Relaxed structures: CaYNi2As2

In CaYNi2As2, one Ni atom in 12 was replaced by Mn, Cu or Zn. All runs used one cell of 36 atoms, in which the atoms and the lattice relaxed.

CaYNi2As2 (P63/mmc), relaxed in HSE06:
{"group": "P6_3/mmc", "cell": {"a": 4.014, "c": 16.105}, "sites": [["As", "4f", "1/3", "2/3", 0.1269], ["Ca", "2a", 0, 0, 0], ["Ni", "4f", "1/3", "2/3", 0.6337], ["Y", "2b", 0, 0, 0.25]]}

Mn substituting for Ni in CaYNi2As2 (P63/mmc), 1 in 12, spin-polarized, relaxed in r2SCAN:
{"group": "P31m", "cell": {"a": 7.0, "c": 16.046}, "sites": [["As", "1a", 0, 0, 0.1242], ["As", "1a", 0, 0, 0.3742], ["As", "2b", "1/3", "2/3", 0.1266], ["As", "2b", "1/3", "2/3", 0.3747], ["As", "3c", 0, 0.331, 0.6242], ["As", "3c", 0, 0.3411, 0.8743], ["Ca", "3c", 0, 0.661, 0.0034], ["Ca", "3c", 0, 0.6673, 0.4991], ["Mn", "1a", 0, 0, 0.8618], ["Ni", "1a", 0, 0, 0.6465], ["Ni", "2b", "1/3", "2/3", 0.6339], ["Ni", "2b", "1/3", "2/3", 0.8656], ["Ni", "3c", 0, 0.3329, 0.1367], ["Ni", "3c", 0, 0.3333, 0.3643], ["Y", "3c", 0, 0.6548, 0.7446], ["Y", "3c", 0, 0.6668, 0.2505]]}

Mn substituting for Ni in CaYNi2As2 (P63/mmc), 1 in 12, spin-polarized, relaxed in PBEsol:
{"group": "P31m", "cell": {"a": 6.945, "c": 15.851}, "sites": [["As", "1a", 0, 0, 0.6268], ["As", "1a", 0, 0, 0.8757], ["As", "2b", "1/3", "2/3", 0.6261], ["As", "2b", "1/3", "2/3", 0.8733], ["As", "3c", 0, 0.3327, 0.3754], ["As", "3c", 0, 0.3381, 0.1269], ["Ca", "3c", 0, 0.6612, 0.9971], ["Ca", "3c", 0, 0.6677, 0.5007], ["Mn", "1a", 0, 0, 0.1316], ["Ni", "1a", 0, 0, 0.3585], ["Ni", "2b", "1/3", "2/3", 0.1339], ["Ni", "2b", "1/3", "2/3", 0.3658], ["Ni", "3c", 0, 0.3329, 0.864], ["Ni", "3c", 0, 0.3334, 0.6352], ["Y", "3c", 0, 0.6614, 0.2538], ["Y", "3c", 0, 0.6668, 0.7498]]}

Mn substituting for Ni in CaYNi2As2 (P63/mmc), 1 in 12, spin-polarized, relaxed in HSE06:
{"group": "P31m", "cell": {"a": 7.025, "c": 15.932}, "sites": [["As", "1a", 0, 0, 0.121], ["As", "1a", 0, 0, 0.3714], ["As", "2b", "1/3", "2/3", 0.129], ["As", "2b", "1/3", "2/3", 0.3728], ["As", "3c", 0, 0.3321, 0.6258], ["As", "3c", 0, 0.3425, 0.8708], ["Ca", "3c", 0, 0.6495, 0.0057], ["Ca", "3c", 0, 0.6666, 0.4985], ["Mn", "1a", 0, 0, 0.8836], ["Ni", "1a", 0, 0, 0.6362], ["Ni", "2b", "1/3", "2/3", 0.6327], ["Ni", "2b", "1/3", "2/3", 0.8653], ["Ni", "3c", 0, 0.3314, 0.1354], ["Ni", "3c", 0, 0.3333, 0.365], ["Y", "3c", 0, 0.6609, 0.7451], ["Y", "3c", 0, 0.667, 0.2498]]}

Cu substituting for Ni in CaYNi2As2 (P63/mmc), 1 in 12, relaxed in r2SCAN:
{"group": "P31m", "cell": {"a": 6.965, "c": 16.104}, "sites": [["As", "1a", 0, 0, 0.6257], ["As", "1a", 0, 0, 0.8752], ["As", "2b", "1/3", "2/3", 0.6257], ["As", "2b", "1/3", "2/3", 0.8743], ["As", "3c", 0, 0.6626, 0.1259], ["As", "3c", 0, 0.6675, 0.3743], ["Ca", "3c", 0, 0.3335, 0.5003], ["Ca", "3c", 0, 0.3357, 0.9994], ["Cu", "1a", 0, 0, 0.1333], ["Ni", "1a", 0, 0, 0.3631], ["Ni", "2b", "1/3", "2/3", 0.1349], ["Ni", "2b", "1/3", "2/3", 0.3649], ["Ni", "3c", 0, 0.6667, 0.6353], ["Ni", "3c", 0, 0.6668, 0.8649], ["Y", "3c", 0, 0.3332, 0.75], ["Y", "3c", 0, 0.3376, 0.2508]]}

Cu substituting for Ni in CaYNi2As2 (P63/mmc), 1 in 12, relaxed in PBEsol:
{"group": "P31m", "cell": {"a": 6.926, "c": 15.875}, "sites": [["As", "1a", 0, 0, 0.6262], ["As", "1a", 0, 0, 0.8748], ["As", "2b", "1/3", "2/3", 0.6262], ["As", "2b", "1/3", "2/3", 0.8739], ["As", "3c", 0, 0.6627, 0.1261], ["As", "3c", 0, 0.6674, 0.3742], ["Ca", "3c", 0, 0.3334, 0.5003], ["Ca", "3c", 0, 0.3358, 0.9992], ["Cu", "1a", 0, 0, 0.1332], ["Ni", "1a", 0, 0, 0.3638], ["Ni", "2b", "1/3", "2/3", 0.1346], ["Ni", "2b", "1/3", "2/3", 0.3654], ["Ni", "3c", 0, 0.6667, 0.6348], ["Ni", "3c", 0, 0.6668, 0.8652], ["Y", "3c", 0, 0.3332, 0.75], ["Y", "3c", 0, 0.3372, 0.2509]]}

Cu substituting for Ni in CaYNi2As2 (P63/mmc), 1 in 12, relaxed in HSE06:
{"group": "P31m", "cell": {"a": 6.981, "c": 16.017}, "sites": [["As", "1a", 0, 0, 0.6271], ["As", "1a", 0, 0, 0.8743], ["As", "2b", "1/3", "2/3", 0.6269], ["As", "2b", "1/3", "2/3", 0.873], ["As", "3c", 0, 0.3324, 0.3729], ["As", "3c", 0, 0.3381, 0.1273], ["Ca", "3c", 0, 0.6631, 0.999], ["Ca", "3c", 0, 0.6666, 0.5005], ["Cu", "1a", 0, 0, 0.1311], ["Ni", "1a", 0, 0, 0.3645], ["Ni", "2b", "1/3", "2/3", 0.1339], ["Ni", "2b", "1/3", "2/3", 0.3665], ["Ni", "3c", 0, 0.333, 0.8661], ["Ni", "3c", 0, 0.3333, 0.634], ["Y", "3c", 0, 0.6619, 0.2509], ["Y", "3c", 0, 0.6668, 0.75]]}

Zn substituting for Ni in CaYNi2As2 (P63/mmc), 1 in 12, relaxed in r2SCAN:
{"group": "P31m", "cell": {"a": 6.979, "c": 16.114}, "sites": [["As", "1a", 0, 0, 0.1253], ["As", "1a", 0, 0, 0.374], ["As", "2b", "1/3", "2/3", 0.1267], ["As", "2b", "1/3", "2/3", 0.3743], ["As", "3c", 0, 0.3317, 0.6243], ["As", "3c", 0, 0.3421, 0.8753], ["Ca", "3c", 0, 0.6632, 0.0034], ["Ca", "3c", 0, 0.6673, 0.4992], ["Ni", "1a", 0, 0, 0.6406], ["Ni", "2b", "1/3", "2/3", 0.6347], ["Ni", "2b", "1/3", "2/3", 0.8645], ["Ni", "3c", 0, 0.333, 0.1361], ["Ni", "3c", 0, 0.3333, 0.3645], ["Y", "3c", 0, 0.6582, 0.7456], ["Y", "3c", 0, 0.6667, 0.2506], ["Zn", "1a", 0, 0, 0.8629]]}

Zn substituting for Ni in CaYNi2As2 (P63/mmc), 1 in 12, relaxed in PBEsol:
{"group": "P31m", "cell": {"a": 6.94, "c": 15.885}, "sites": [["As", "1a", 0, 0, 0.1254], ["As", "1a", 0, 0, 0.3736], ["As", "2b", "1/3", "2/3", 0.1269], ["As", "2b", "1/3", "2/3", 0.3741], ["As", "3c", 0, 0.3317, 0.6245], ["As", "3c", 0, 0.3423, 0.8751], ["Ca", "3c", 0, 0.6632, 0.0033], ["Ca", "3c", 0, 0.6673, 0.4992], ["Ni", "1a", 0, 0, 0.64], ["Ni", "2b", "1/3", "2/3", 0.6342], ["Ni", "2b", "1/3", "2/3", 0.8645], ["Ni", "3c", 0, 0.333, 0.1361], ["Ni", "3c", 0, 0.3333, 0.3648], ["Y", "3c", 0, 0.6587, 0.7459], ["Y", "3c", 0, 0.6667, 0.2506], ["Zn", "1a", 0, 0, 0.8632]]}

Zn substituting for Ni in CaYNi2As2 (P63/mmc), 1 in 12, relaxed in r2SCAN+rVV10:
{"group": "P31m", "cell": {"a": 6.961, "c": 16.003}, "sites": [["As", "1a", 0, 0, 0.6258], ["As", "1a", 0, 0, 0.875], ["As", "2b", "1/3", "2/3", 0.6253], ["As", "2b", "1/3", "2/3", 0.8737], ["As", "3c", 0, 0.3317, 0.3759], ["As", "3c", 0, 0.3419, 0.1244], ["Ca", "3c", 0, 0.6634, 0.9968], ["Ca", "3c", 0, 0.6673, 0.5008], ["Ni", "1a", 0, 0, 0.3595], ["Ni", "2b", "1/3", "2/3", 0.1354], ["Ni", "2b", "1/3", "2/3", 0.3655], ["Ni", "3c", 0, 0.333, 0.8639], ["Ni", "3c", 0, 0.3333, 0.6354], ["Y", "3c", 0, 0.6583, 0.2542], ["Y", "3c", 0, 0.6666, 0.7494], ["Zn", "1a", 0, 0, 0.1371]]}

Zn substituting for Ni in CaYNi2As2 (P63/mmc), 1 in 12, relaxed in HSE06:
{"group": "P31m", "cell": {"a": 7.006, "c": 15.959}, "sites": [["As", "1a", 0, 0, 0.6273], ["As", "1a", 0, 0, 0.875], ["As", "2b", "1/3", "2/3", 0.6268], ["As", "2b", "1/3", "2/3", 0.8721], ["As", "3c", 0, 0.3318, 0.3736], ["As", "3c", 0, 0.3413, 0.1276], ["Ca", "3c", 0, 0.6591, 0.9963], ["Ca", "3c", 0, 0.6666, 0.5007], ["Ni", "1a", 0, 0, 0.3632], ["Ni", "2b", "1/3", "2/3", 0.1345], ["Ni", "2b", "1/3", "2/3", 0.3671], ["Ni", "3c", 0, 0.3326, 0.8651], ["Ni", "3c", 0, 0.3332, 0.6341], ["Y", "3c", 0, 0.6588, 0.2545], ["Y", "3c", 0, 0.6668, 0.7495], ["Zn", "1a", 0, 0, 0.1295]]}
